Relaxed structures: Pnma GeS(100) on P21/c Bi2O3(010)

5 cells of GeS(100) on 2 of Bi2O3(010), with [011] along [100]; the film is strained by +3.1% and −1.6% in the plane and −0.2% along its normal. The learned potential PET-MAD placed the film on the substrate, for up to three pairs of terminations. DFT then relaxed up to 6 Å on each side of the interface, with the rest of the substrate held and the rest of the film rigid, and the same atoms of each slab alone.

The interface (40 Bi, 50 Ge, 60 O and 50 S atoms), relaxed in r2SCAN+rVV10:
200
Lattice="5.8694 0 0 -0.1272 13.7384 0 0 0 60.48" pbc="T T F"
O 0.53 4.808 7.425
O 3.401 11.677 7.425
Bi 2.363 5.796 7.488
Bi 5.234 12.665 7.488
O 3.383 4.24 8.482
O 0.385 11.11 8.482
Bi 3.431 1.818 8.618
Bi 0.433 8.687 8.618
O 1.498 0.028 8.765
O 4.369 6.897 8.765
O 1.583 6.756 9.234
O 4.454 13.625 9.234
Bi 5.336 4.848 9.254
Bi 2.338 11.717 9.254
O 5.311 2.51 9.373
O 2.313 9.379 9.373
Bi 0.515 0.858 10.436
Bi 3.387 7.727 10.436
O 2.507 2.023 10.491
O 5.378 8.892 10.491
O 3.863 5.469 11.444
O 0.864 12.339 11.444
Bi 1.961 4.389 11.539
Bi 4.832 11.258 11.539
O 0.961 6.01 12.641
O 3.832 12.88 12.641
Bi 3.814 1.535 12.656
Bi 0.816 8.404 12.656
O 0.051 3.356 12.769
O 2.922 10.225 12.769
O 2.82 3.513 13.284
O 5.691 10.383 13.284
O 1.91 0.859 13.411
Bi 4.927 5.334 13.396
O 4.781 7.728 13.411
Bi 1.928 12.204 13.396
Bi 0.916 2.506 14.534
Bi 3.787 9.376 14.534
O 4.839 1.423 14.647
O 1.841 8.292 14.647
O 0.405 4.857 15.435
O 3.276 11.726 15.435
Bi 2.351 5.941 15.548
Bi 5.222 12.81 15.548
Bi 3.491 1.9 16.685
O 3.346 4.294 16.67
Bi 0.493 8.769 16.685
O 0.347 11.163 16.67
O 1.384 0.079 16.798
O 4.255 6.948 16.798
O 1.487 6.79 17.312
O 4.358 13.66 17.312
O 5.395 2.576 17.44
Bi 5.249 4.97 17.425
O 2.396 9.445 17.44
Bi 2.251 11.839 17.425
Bi 0.52 0.928 18.562
Bi 3.391 7.798 18.562
O 2.466 2.012 18.675
O 5.337 8.881 18.675
O 3.901 5.447 19.464
O 0.903 12.316 19.464
Bi 1.955 4.363 19.577
Bi 4.827 11.232 19.577
Bi 3.814 1.535 20.714
O 0.961 6.01 20.699
Bi 0.816 8.404 20.714
O 3.832 12.88 20.699
O 0.051 3.356 20.827
O 2.922 10.225 20.827
O 2.82 3.513 21.341
O 5.691 10.383 21.341
Bi 4.929 5.331 21.432
O 4.771 7.728 21.444
Bi 1.921 12.197 21.433
O 1.912 0.857 21.459
O 4.882 1.368 22.646
Bi 0.9 2.467 22.567
Bi 3.78 9.358 22.585
O 1.814 8.355 22.718
O 0.445 4.867 23.588
Bi 2.407 5.986 23.61
O 3.235 11.669 23.617
Bi 5.217 12.833 23.624
Bi 3.375 2.033 24.746
O 3.439 4.384 24.69
O 1.301 0.074 24.762
O 4.263 6.981 24.799
Bi 0.486 8.886 24.814
O 0.416 11.199 24.774
O 1.505 6.84 25.332
O 4.218 13.72 25.259
O 5.324 2.652 25.459
Bi 5.344 5.033 25.459
Bi 2.308 11.956 25.488
O 2.441 9.461 25.586
Bi 0.428 1.081 26.504
O 2.275 2.113 26.558
Bi 3.275 7.776 26.589
O 5.455 8.727 26.836
Ge 0.627 8.258 28.325
Ge 2.653 2.426 29.168
Ge 4.802 5.218 29.208
Ge 3.407 10.631 29.182
S 0.952 10.469 29.305
Ge 0.087 13.361 29.341
S 2.445 4.834 29.367
S 3.529 13.038 29.419
S 0.211 2.076 29.509
S 4.57 7.571 29.514
S 5.348 4.863 31.502
S 1.78 7.575 31.483
S 3.942 10.336 31.493
S 3.104 2.074 31.594
S 0.571 13.046 31.612
Ge 0.513 10.583 31.694
Ge 1.896 5.273 31.753
Ge 3.019 13.437 31.819
Ge 5.477 2.484 31.857
Ge 4.022 7.947 31.949
Ge 5.203 0.303 34.439
Ge 1.655 3.051 34.439
Ge 3.978 5.799 34.439
Ge 0.431 8.547 34.439
Ge 2.753 11.294 34.439
S 1.734 0.664 34.733
S 4.056 3.412 34.733
S 0.509 6.16 34.733
S 2.831 8.907 34.733
S 5.153 11.655 34.733
S 4.668 0.667 36.79
S 1.121 3.415 36.79
S 3.444 6.163 36.79
S 5.766 8.91 36.79
S 2.219 11.658 36.79
Ge 2.267 0.308 37.085
Ge 4.59 3.056 37.085
Ge 1.043 5.803 37.085
Ge 3.365 8.551 37.085
Ge 5.687 11.299 37.085
Ge 2.512 2.352 39.688
Ge 4.834 5.099 39.688
Ge 1.287 7.847 39.688
Ge 3.61 10.595 39.688
Ge 0.063 13.343 39.688
S 0.111 1.987 39.987
S 2.433 4.735 39.987
S 4.755 7.482 39.987
S 1.208 10.23 39.987
S 3.531 12.978 39.987
S 3.043 1.986 42.036
S 5.365 4.734 42.036
S 1.818 7.482 42.036
S 4.141 10.23 42.036
S 0.594 12.977 42.036
Ge 5.446 2.348 42.335
Ge 1.899 5.095 42.335
Ge 4.221 7.843 42.335
Ge 0.674 10.591 42.335
Ge 2.996 13.338 42.335
Ge 5.203 0.303 44.94
Ge 1.655 3.051 44.94
Ge 3.978 5.799 44.94
Ge 0.431 8.547 44.94
Ge 2.753 11.294 44.94
S 1.734 0.664 45.233
S 4.056 3.412 45.233
S 0.509 6.16 45.233
S 2.831 8.907 45.233
S 5.153 11.655 45.233
S 4.668 0.667 47.291
S 1.121 3.415 47.291
S 3.444 6.163 47.291
S 5.766 8.91 47.291
S 2.219 11.658 47.291
Ge 2.267 0.308 47.585
Ge 4.59 3.056 47.585
Ge 1.043 5.803 47.585
Ge 3.365 8.551 47.585
Ge 5.687 11.299 47.585
Ge 2.616 2.369 50.29
Ge 4.938 5.117 50.29
Ge 1.391 7.865 50.29
Ge 3.713 10.612 50.29
Ge 0.166 13.36 50.29
S 0.215 2.005 50.599
S 2.537 4.753 50.599
S 4.86 7.5 50.599
S 1.313 10.248 50.599
S 3.635 12.996 50.599
S 3.165 1.998 52.611
S 5.487 4.745 52.611
S 1.94 7.493 52.611
S 4.262 10.241 52.611
S 0.715 12.989 52.611
Ge 5.561 2.357 52.929
Ge 2.014 5.104 52.929
Ge 4.336 7.852 52.929
Ge 0.789 10.6 52.929
Ge 3.111 13.347 52.929

The strained slab of Pnma GeS(100) alone (50 Ge and 50 S atoms), relaxed in r2SCAN+rVV10:
100
Lattice="5.8694 0 0 -0.1272 13.7384 0 0 0 38.4" pbc="T T F"
Ge 2.575 2.457 7.318
Ge 4.897 5.204 7.318
Ge 1.351 7.952 7.318
Ge 3.673 10.7 7.318
Ge 0.126 13.447 7.318
S 0.184 2.099 7.61
S 2.506 4.847 7.61
S 4.829 7.595 7.61
S 1.281 10.342 7.61
S 3.604 13.09 7.61
S 3.105 2.107 9.645
S 5.427 4.855 9.645
S 1.88 7.603 9.645
S 4.203 10.35 9.645
S 0.655 13.098 9.645
Ge 5.503 2.467 9.943
Ge 1.956 5.214 9.943
Ge 4.278 7.962 9.943
Ge 0.731 10.71 9.943
Ge 3.053 13.457 9.943
Ge 5.178 0.396 12.626
Ge 1.63 3.144 12.626
Ge 3.953 5.892 12.626
Ge 0.406 8.639 12.626
Ge 2.728 11.387 12.626
S 1.709 0.757 12.92
S 4.031 3.505 12.92
S 0.484 6.253 12.92
S 2.806 9 12.92
S 5.128 11.748 12.92
S 4.643 0.76 14.977
S 1.096 3.508 14.977
S 3.419 6.256 14.977
S 5.741 9.003 14.977
S 2.194 11.751 14.977
Ge 2.242 0.401 15.272
Ge 4.565 3.149 15.272
Ge 1.018 5.896 15.272
Ge 3.34 8.644 15.272
Ge 5.662 11.392 15.272
Ge 2.487 2.445 17.875
Ge 4.809 5.192 17.875
Ge 1.262 7.94 17.875
Ge 3.585 10.688 17.875
Ge 0.038 13.436 17.875
S 0.086 2.08 18.174
S 2.408 4.828 18.174
S 4.73 7.575 18.174
S 1.183 10.323 18.174
S 3.506 13.071 18.174
S 3.018 2.079 20.223
S 5.34 4.827 20.223
S 1.793 7.575 20.223
S 4.116 10.323 20.223
S 0.569 13.07 20.223
Ge 5.421 2.441 20.522
Ge 1.874 5.188 20.522
Ge 4.196 7.936 20.522
Ge 0.649 10.684 20.522
Ge 2.971 13.431 20.522
Ge 5.178 0.396 23.127
Ge 1.63 3.144 23.127
Ge 3.953 5.892 23.127
Ge 0.406 8.639 23.127
Ge 2.728 11.387 23.127
S 1.709 0.757 23.42
S 4.031 3.505 23.42
S 0.484 6.253 23.42
S 2.806 9 23.42
S 5.128 11.748 23.42
S 4.643 0.76 25.477
S 1.096 3.508 25.477
S 3.419 6.256 25.477
S 5.741 9.003 25.477
S 2.194 11.751 25.477
Ge 2.242 0.401 25.772
Ge 4.565 3.149 25.772
Ge 1.018 5.896 25.772
Ge 3.34 8.644 25.772
Ge 5.662 11.392 25.772
Ge 2.591 2.462 28.477
Ge 4.913 5.21 28.477
Ge 1.366 7.958 28.477
Ge 3.688 10.705 28.477
Ge 0.141 13.453 28.477
S 0.19 2.098 28.786
S 2.513 4.846 28.786
S 4.835 7.593 28.786
S 1.288 10.341 28.786
S 3.61 13.089 28.786
S 3.14 2.091 30.798
S 5.462 4.838 30.798
S 1.915 7.586 30.798
S 4.237 10.334 30.798
S 0.69 13.082 30.798
Ge 5.536 2.45 31.116
Ge 1.989 5.197 31.116
Ge 4.311 7.945 31.116
Ge 0.764 10.693 31.116
Ge 3.086 13.44 31.116
